Relaxed surfaces of CsPt2Ge2 (Fmmm)

Miller indices refer to the conventional cell with roughly a = 5.6 Å, b = 6.9 Å, c = 13.7 Å. A slab's termination, or an adsorbate's site, needn't be the most stable one. Unless it was free, the lattice is the bulk crystal's, which may come from another functional.

A (001) slab (2 Cs, 4 Ge and 4 Pt atoms), relaxed in RPBE:
10
Lattice="5.6801 0 0 0 6.7972 0 0 0 23.8685" pbc="T T F"
Cs 0 0 8.616
Ge 2.84 0 10.729
Ge 0 3.399 10.662
Pt 1.415 1.699 11.934
Pt 4.265 1.699 11.934
Pt 1.415 5.098 11.934
Pt 4.265 5.098 11.934
Ge 2.84 3.399 13.14
Ge 0 0 13.206
Cs 0 3.399 15.253

A (001) slab with H added as an adsorbate (2 Cs, 4 Ge, 1 H and 4 Pt atoms), relaxed in RPBE with the first 7 atoms held:
11
Lattice="5.6801 0 0 0 6.7972 0 0 0 23.8685" pbc="T T F"
Cs 0 0 7.366
Ge 0 3.399 9.412
Ge 2.84 0 9.479
Pt 1.415 1.699 10.684
Pt 4.265 1.699 10.684
Pt 1.415 5.098 10.684
Pt 4.265 5.098 10.684
Ge 2.84 3.399 11.728
Ge 0 6.796 11.974
H 2.84 3.4 13.352
Cs 0 3.388 13.997

A (001) slab with H added as an adsorbate (2 Cs, 4 Ge, 1 H and 4 Pt atoms), relaxed in RPBE with the first 7 atoms held:
11
Lattice="5.6801 0 0 0 6.7972 0 0 0 23.8685" pbc="T T F"
Cs 0 0 7.366
Ge 0 3.399 9.412
Ge 2.84 0 9.479
Pt 1.415 1.699 10.684
Pt 4.265 1.699 10.684
Pt 1.415 5.098 10.684
Pt 4.265 5.098 10.684
Ge 0 0.001 11.77
Ge 2.84 3.397 11.916
H 0 6.795 13.373
Cs 0 3.432 14.014
